Relaxed surfaces of KSr2Hg2V3O12 (I41/acd)

Miller indices refer to the conventional cell with roughly a = 13.2 Å, c = 13.2 Å. A slab's termination, or an adsorbate's site, needn't be the most stable one. Unless it was free, the lattice is the bulk crystal's, which may come from another functional.

A (001) slab (16 Hg, 8 K, 96 O, 16 Sr and 24 V atoms), relaxed in r2SCAN with the first 84 atoms held:
160
Lattice="13.12 0 0 0 13.12 0 0 0 31.0906" pbc="T T F"
V 0 3.28 12.178
K 6.56 3.28 12.178
K 0 9.84 12.178
V 6.56 9.84 12.178
O 9.188 2.613 12.716
O 3.932 3.947 12.716
O 10.492 9.173 12.716
O 2.628 10.507 12.716
O 10.997 0.452 13.146
O 2.123 6.108 13.146
O 8.683 7.012 13.146
O 4.437 12.668 13.146
O 0.792 2.151 13.208
O 12.328 4.409 13.208
O 5.768 8.711 13.208
O 7.352 10.969 13.208
Hg 0 0 13.862
Hg 6.56 0 13.862
V 9.84 1.547 13.862
Sr 3.28 1.744 13.862
Sr 9.84 4.816 13.862
V 3.28 5.013 13.862
Hg 0 6.56 13.862
Hg 6.56 6.56 13.862
V 9.84 8.107 13.862
Sr 3.28 8.304 13.862
Sr 9.84 11.376 13.862
V 3.28 11.573 13.862
O 5.768 2.151 14.515
O 7.352 4.409 14.515
O 0.792 8.711 14.515
O 12.328 10.969 14.515
O 8.683 0.452 14.577
O 4.437 6.108 14.577
O 10.997 7.012 14.577
O 2.123 12.668 14.577
O 10.492 2.613 15.007
O 2.628 3.947 15.007
O 9.188 9.173 15.007
O 3.932 10.507 15.007
K 0 3.28 15.545
V 6.56 3.28 15.545
V 0 9.84 15.545
K 6.56 9.84 15.545
O 12.453 0.652 16.084
O 0.667 5.908 16.084
O 7.227 7.212 16.084
O 5.893 12.468 16.084
O 3.732 1.157 16.514
O 9.388 5.403 16.514
O 2.828 7.717 16.514
O 10.292 11.963 16.514
O 7.689 2.488 16.576
O 5.431 4.072 16.576
O 11.991 9.048 16.576
O 1.129 10.632 16.576
Sr 1.536 0 17.229
V 4.827 0 17.229
Sr 8.096 0 17.229
V 11.387 0 17.229
Hg 3.28 3.28 17.229
Hg 9.84 3.28 17.229
V 1.733 6.56 17.229
Sr 5.024 6.56 17.229
V 8.293 6.56 17.229
Sr 11.584 6.56 17.229
Hg 3.28 9.84 17.229
Hg 9.84 9.84 17.229
O 10.292 1.157 17.944
O 1.129 2.488 17.883
O 11.991 4.072 17.883
O 2.828 5.403 17.944
O 9.388 7.717 17.944
O 5.431 9.048 17.883
O 7.689 10.632 17.883
O 3.732 11.963 17.944
O 5.893 0.652 18.374
O 7.227 5.908 18.374
O 0.667 7.212 18.374
O 12.453 12.468 18.374
V 0 3.28 18.913
K 6.56 3.28 18.913
K 0 9.84 18.913
V 6.56 9.84 18.913
O 12.348 8.748 7.958
O 0.772 10.932 7.958
K 6.56 9.84 8.748
V 0 9.84 8.867
O 0.921 0.796 9.293
O 12.199 5.764 9.293
O 5.792 7.258 9.386
O 7.328 12.422 9.386
O 9.444 1.268 9.769
O 3.676 5.292 9.769
O 10.108 7.581 9.857
O 3.012 12.099 9.857
O 1.21 8.913 9.961
O 11.91 10.767 9.961
Sr 11.778 0.115 10.385
V 1.905 0.191 10.437
Hg 9.872 3.178 10.427
Hg 3.248 3.382 10.427
Sr 1.342 6.445 10.385
V 11.215 6.369 10.437
Hg 10.095 9.752 10.418
Hg 3.025 9.928 10.418
V 8.349 0.05 10.489
V 4.771 6.51 10.489
Sr 7.983 6.805 10.668
Sr 5.137 12.875 10.668
O 3.159 1.414 11.05
O 9.961 5.146 11.05
O 7.749 9.174 11.115
O 5.371 10.506 11.115
O 12.003 2.463 11.187
O 1.117 4.097 11.187
O 3.707 7.644 11.194
O 9.413 12.036 11.194
O 7.216 0.716 11.602
O 5.904 5.844 11.602
O 12.282 6.99 11.609
O 0.838 12.69 11.609
O 3.739 2.486 19.497
O 9.381 4.074 19.497
O 2.504 9.292 19.48
O 10.616 10.388 19.48
O 4.245 7.032 19.823
O 8.875 12.648 19.823
O 7.206 8.59 19.929
O 5.914 11.091 19.929
O 1.894 0.143 19.99
O 12.315 2.193 19.963
O 0.805 4.367 19.963
O 11.226 6.417 19.99
Sr 9.53 8.411 20.541
Sr 3.59 11.269 20.541
Hg 6.544 0.029 20.642
Sr 9.85 1.856 20.602
Sr 3.27 4.704 20.602
Hg 6.576 6.531 20.642
Hg 0.041 6.581 20.629
V 3.114 8.085 20.56
V 10.006 11.595 20.56
Hg 13.079 13.099 20.629
V 3.068 1.421 20.652
V 10.052 5.139 20.652
O 7.339 1.932 21.073
O 5.781 4.628 21.073
O 4.237 0.369 21.29
O 8.883 6.191 21.29
O 1.925 6.938 21.3
O 11.195 12.742 21.3
O 3.834 9.029 21.701
O 9.286 10.651 21.701
O 2.373 2.426 21.77
O 10.747 4.134 21.77
V 6.56 3.28 22.141
K 0 3.28 22.381
O 5.35 2.718 23.051
O 7.77 3.842 23.051

A (101) slab (16 Hg, 8 K, 96 O, 16 Sr and 24 V atoms), relaxed in r2SCAN with the first 88 atoms held:
160
Lattice="11.4642 0 0 3.9567 10.7598 0 0 0 34.7074" pbc="T T F"
O 7.423 6.591 12.479
O 9.193 9.037 12.543
Hg 3.551 2.477 12.654
Hg 9.283 2.477 12.654
Hg 5.529 7.857 12.654
Hg 11.261 7.857 12.654
O 13.329 6.677 12.766
O 3.635 9.124 12.83
O 7.907 4.106 13.478
O 4.851 0.762 13.678
O 7.986 0.759 13.738
O 4.927 3.989 13.676
O 9.947 6.145 13.727
O 6.691 9.633 13.739
K 12.149 4.477 13.829
V 8.291 5.785 13.762
V 8.395 9.857 13.829
Sr 0.694 0.484 13.904
O 2.254 2.368 14.683
O 10.583 2.419 14.651
O 4.978 6.66 14.672
O 11.797 8.783 14.674
Sr 6.426 2.357 15.004
V 4.543 5.056 15.004
Sr 14.136 7.737 15.004
V 12.253 10.435 15.004
O 2.887 5.2 15.336
O 7.855 6.276 15.325
O 13.962 10.293 15.334
O 8.889 9.236 15.357
Sr 10.162 7.09 16.104
V 2.564 1.789 16.246
V 10.171 3.097 16.179
K 6.417 8.477 16.179
O 7.387 0.341 16.27
O 1.655 0.359 16.281
O 8.466 3.284 16.331
O 5.411 4.327 16.332
O 10.969 4.619 16.269
O 4.273 1.57 16.53
O 12.501 7.311 17.179
O 3.945 8.129 17.243
Hg 7.304 5.097 17.354
Hg 13.037 5.097 17.354
Hg 9.283 10.477 17.354
Hg 15.015 10.477 17.354
O 10.664 2.065 17.465
O 2.108 2.882 17.529
O 10.336 8.623 18.177
O 3.64 5.574 18.439
O 9.198 5.866 18.375
O 6.143 6.909 18.377
O 12.954 9.834 18.426
O 7.222 9.852 18.437
K 8.192 1.716 18.529
V 4.438 7.096 18.529
V 12.045 8.404 18.462
Sr 4.447 3.103 18.603
O 5.72 0.957 19.351
O 6.754 3.917 19.382
O 11.722 4.993 19.372
O 4.604 10.66 19.373
Sr 11.937 2.457 19.703
V 10.066 5.138 19.703
Sr 8.183 7.837 19.703
V 6.313 10.518 19.703
O 2.812 1.411 20.033
O 9.63 3.534 20.035
O 12.355 7.825 20.024
O 4.026 7.774 20.056
Sr 13.915 9.709 20.804
V 6.214 0.336 20.878
V 6.318 4.408 20.945
K 2.46 5.716 20.878
O 7.918 0.56 20.968
O 4.662 4.048 20.98
O 9.682 6.204 21.032
O 6.623 9.434 20.97
O 9.758 9.432 21.03
O 6.702 6.088 21.23
O 10.974 1.069 21.878
O 12.744 3.516 21.942
Hg 3.348 2.336 22.053
Hg 9.08 2.336 22.053
Hg 5.326 7.716 22.053
Hg 11.058 7.716 22.053
O 5.416 1.156 22.164
O 7.186 3.603 22.228
O 8.301 2.418 7.295
Hg 6.943 3.726 7.917
O 5.795 9.797 8.097
O 5.092 1.825 8.238
Hg 0.266 0.23 8.252
O 12.189 10.698 8.684
V 8.712 1.536 8.767
O 10.482 1.665 8.786
O 2.799 3.15 8.761
O 5.377 4.59 8.855
O 10.95 4.725 8.926
K 4.592 7.152 8.975
V 4.407 3 9.129
Sr 12.426 8.329 9.413
O 8.174 10.003 9.632
V 6.515 10.083 9.737
O 8.463 5.391 10.014
O 13.677 6.366 10.004
O 14.666 9.352 10.027
Sr 12.296 2.913 10.084
O 8.084 2.249 10.162
V 10.158 5.247 10.261
O 2.008 0.676 10.599
O 10.694 6.948 10.579
Sr 8.41 7.805 10.618
O 6.133 8.613 10.554
O 4.799 2.67 10.829
K 6.252 0.435 10.975
Sr 6.398 4.498 11.353
O 10.558 4.105 11.497
V 2.7 5.818 11.515
O 4.405 6.05 11.559
O 12.545 9.524 11.568
V 14.211 9.912 11.554
O 2.263 4.141 11.725
O 10.608 0.835 11.84
O 3.93 9.312 22.872
O 12.389 9.178 23.034
V 0.39 0.245 23.146
O 2.065 0.587 23.117
O 12.351 5.957 23.135
O 10.219 4.082 23.228
K 8.225 9.697 23.227
V 11.933 4.301 23.258
Sr 8.096 5.655 23.812
O 6.583 7.685 23.882
O 8.553 1.172 24.07
Sr 6.358 2.123 24.083
O 3.999 2.823 24.202
O 3.77 5.635 24.201
O 9.863 7.404 24.408
V 11.981 10.296 24.375
Sr 13.941 7.821 24.494
O 11.469 0.729 24.688
O 10.326 10.499 24.735
O 12.467 3.621 24.752
V 4.36 4.327 25.031
O 6.043 4.347 25.077
Sr 2.231 1.545 25.386
V 6.108 8.194 25.515
K 10.032 2.706 25.653
O 12.798 9.678 25.657
O 4.479 8.205 25.775
O 6.891 9.897 25.843
V 10.411 6.81 25.901
O 9.634 5.355 26.036
O 12.182 6.681 26.04
Hg 1.959 5.205 26.464
O 6.835 7.101 26.48
O 3.538 3.968 26.603
Hg 8.612 9.132 26.607
O 10.045 7.912 27.226
